Relaxed structures from a DFT study of a free-standing (001) film of 4 cation layers cut from β (C2/m) Ga2O3; indexed on a 12.2 × 3.0 × 5.8 Å cell, bare

They can include metastable forms, forms that only their symmetry keeps from distorting, and reference structures, such as a clean host or a free molecule. Many lattices were held, and may come from another functional. Learned potentials proposed many of the starting structures, and made any amorphous part.

A film (8 Ga and 12 O atoms), relaxed in r2SCAN+rVV10:
20
Lattice="3.0421 0 0 1.521 6.1232 0 0 0 24.8" pbc="T T F"
O 3.035 1.435 7.019
Ga 1.514 0.99 7.779
O 3.035 5.194 8.186
Ga 1.514 4.319 9.001
O 1.515 2.358 9.35
O 3.035 4.211 10.42
Ga 3.036 2.333 10.776
O 3.037 0.394 10.889
Ga 3.037 5.684 11.513
O 1.514 2.454 12.025
O 3.043 5.155 13.255
Ga 1.501 2.236 13.839
O 3.025 1.284 14.208
Ga 1.522 5.504 14.436
O 1.501 3.541 15.19
O 3.008 5.703 15.735
Ga 3.3 3.973 16.598
Ga 0.805 0.297 17.437
O 1.827 4.472 17.656
O 2.342 1.208 17.781

A film (8 Ga and 12 O atoms), relaxed in r2SCAN+rVV10:
20
Lattice="3.0421 0 0 1.521 6.1232 0 0 0 25.3" pbc="T T F"
O 3.051 1.33 7.019
Ga 1.53 0.931 7.79
O 3.05 5.19 8.366
Ga 1.529 4.419 9.226
O 1.528 2.39 9.336
O 3.048 0.226 10.612
Ga 3.048 2.214 10.645
O 3.049 4.125 10.67
Ga 3.048 5.79 11.54
O 1.526 1.973 11.941
O 3.04 5.709 13.359
Ga 1.518 1.895 13.761
O 1.517 3.56 14.632
O 3.039 1.335 14.687
Ga 1.518 5.472 14.654
O 3.039 5.296 15.965
Ga 3.04 3.271 16.077
O 1.519 2.497 16.936
Ga 1.517 0.631 17.51
O 3.038 0.231 18.281
